Relaxed surfaces of CaFeSb2MoP6O24 (R3)

Miller indices refer to the conventional cell with roughly a = 8.3 Å, c = 22.5 Å. A slab's termination, or an adsorbate's site, needn't be the most stable one. Unless it was free, the lattice is the bulk crystal's, which may come from another functional.

A (0001) slab (2 Ca, 2 Fe, 2 Mo, 48 O, 12 P and 4 Sb atoms, net moment 6 μB), relaxed in r2SCAN+U with the first 35 atoms held:
70
Lattice="8.3524 0 0 -4.1762 7.2334 0 0 0 30.9063" pbc="T T F"
Ca 0 4.822 11.784
Mo 0 0 12.14
O 4.394 0.797 12.366
O 2.67 3.029 12.366
O 5.465 3.407 12.366
O 6.761 0.69 13.315
O 1.393 1.033 13.315
O 4.374 5.511 13.315
P 5.334 0.306 13.527
P 1.774 2.461 13.527
P 5.421 4.466 13.527
O 0.616 3.445 13.594
O -1.501 4.977 13.594
O 0.884 6.044 13.594
O 4.839 0.922 14.86
O 2.556 2.582 14.86
O 5.134 3.729 14.86
Fe 0 4.822 15.025
Sb 4.176 2.411 15.881
O -0.762 3.356 16.048
O 1.651 4.896 16.048
O -0.889 6.215 16.048
O 3.185 1.267 17.17
O 5.663 2.125 17.17
O 3.681 3.842 17.17
P -1.236 2.747 17.334
P 2.416 4.79 17.334
P -1.18 6.931 17.334
O -0.283 1.556 17.63
O 2.97 6.21 17.63
O -2.687 6.7 17.63
O -1.391 3.692 18.506
O 1.675 4.183 18.506
O -0.284 6.593 18.506
Sb 0 0 18.772
O -0.869 1.617 8.554
O 3.21 5.672 8.554
O -2.341 7.177 8.554
Fe 0 0 8.995
P -1.266 2.26 9.902
P 2.852 5.007 9.902
P -1.586 7.2 9.902
O -1.175 3.712 10.107
O 1.549 4.36 10.107
O -0.374 6.395 10.107
O 2.831 1.494 10.172
O 5.643 1.705 10.172
O 4.054 4.034 10.172
O -0.251 1.51 10.88
O 2.994 6.261 10.88
O -2.743 6.696 10.88
Sb 4.176 2.411 11.224
Ca 4.176 2.411 19.531
Mo 0 4.822 19.621
O 6.83 0.566 19.891
O 1.251 1.035 19.891
O 4.447 5.632 19.891
O 0.085 3.154 20.705
O -1.487 5.583 20.705
O 1.403 5.73 20.705
O 4.652 0.825 21.037
P 1.228 2.168 20.982
O 2.565 2.792 21.037
O 5.311 3.616 21.037
P -2.913 5.086 20.982
P 1.685 7.213 20.982
O 6.644 0.001 22.346
O 0.855 1.479 22.346
O 5.029 5.753 22.346
Sb 0 0 23.276

A (10-14) slab (3 Ca, 3 Fe, 3 Mo, 72 O, 18 P and 6 Sb atoms, net moment 8 μB), relaxed in r2SCAN+U with the first 37 atoms held:
105
Lattice="8.3524 0 0 0 12.227 0 0 0 28.2423" pbc="T T F"
O 5.06 7.544 11.84
O 7.361 1.284 11.956
O 8.069 3.609 12.075
Mo 0 5.712 12.256
O 0.958 10.148 12.264
Sb 0 11.815 12.27
O 0.198 7.793 12.389
O 2.676 8.386 12.496
O 5.665 2.986 12.7
P 7.173 2.622 12.791
P 1.245 8.747 12.863
O 2.97 3.372 13.001
O 6.732 11.054 12.97
O 4.792 9.594 13.438
O 1.675 5.51 13.556
O 6.961 5.898 13.858
O 0.663 0.135 13.99
Ca 4.176 7.395 14.019
P 2.416 4.311 14.107
P 5.95 10.329 14.095
O 7.463 2.396 14.246
O 1.289 8.87 14.43
O 6.846 9.167 14.662
O 3.681 4.958 14.819
O 1.651 3.437 15.057
O 5.569 11.325 15.141
P 7.116 5.923 15.363
O 2.585 11.596 15.352
P 1.158 12.029 15.42
Fe 0 2.866 15.908
O 5.663 6.312 15.874
O 8.07 7.043 15.862
Sb 0 8.973 15.917
O 7.59 4.652 16.003
O 0.218 10.928 16.034
O 0.884 1.023 16.286
O 3.185 6.989 16.402
O 3.367 8.062 7.613
Sb 4.18 6.222 7.717
O 3.629 10.529 7.688
O 5.142 4.085 7.777
O 4.345 1.725 8.015
O 6.795 2.105 8.188
O 1.365 9.502 8.315
O 6.361 10.865 8.343
P 5.457 2.764 8.411
P 2.815 9.316 8.375
Mo 4.56 12.033 8.403
O 2.596 5.512 8.713
O 0.59 3.984 9.009
O 2.84 0.202 9.521
O 5.09 6.61 9.479
Ca 0.042 1.946 9.701
P 1.744 4.663 9.659
O 3.422 9.203 9.798
P 6.478 10.924 9.867
O 5.434 2.964 10.007
O 5.439 12.091 10.128
O 2.613 3.494 10.271
O 7.853 11.492 10.359
O 6.058 9.722 10.661
O 1.295 5.622 10.808
P 2.936 0.214 11.045
P 5.342 6.342 10.957
O 6.79 5.855 11.108
Fe 4.207 9.411 11.448
O 1.456 0.614 11.451
Sb 4.175 3.255 11.455
O 4.398 5.225 11.516
O 3.802 1.363 11.598
O 3.381 11.187 11.732
O 3.782 9.372 16.26
O 5.029 3.522 16.57
Mo 4.134 11.399 16.671
Sb 4.202 5.27 16.768
O 4.46 1.123 16.949
O 6.869 1.879 16.934
P 2.999 8.371 17.11
O 1.489 8.677 17.138
P 5.459 2.227 17.331
O 7.152 9.059 17.434
O 2.585 4.528 17.468
O 0.596 3.129 17.862
O 5.438 10.82 17.943
O 2.77 11.425 18.245
O 5.006 5.886 18.42
O 3.467 8.275 18.522
P 6.711 10.123 18.506
Ca 0.606 0.761 18.608
P 1.772 3.781 18.588
O 5.415 2.534 18.847
O 7.745 11.131 18.836
O 2.585 2.496 19.054
O 1.398 4.687 19.71
O 6.219 9.276 19.687
P 3.044 11.61 19.789
O 4.262 0.343 19.93
P 4.915 5.636 19.997
Fe 4.452 8.761 20.039
O 3.794 4.601 20.23
O 1.81 0.002 20.376
Sb 4.115 2.336 20.358
O 6.156 4.983 20.512
O 3.453 10.277 20.457
O 4.587 6.986 20.645
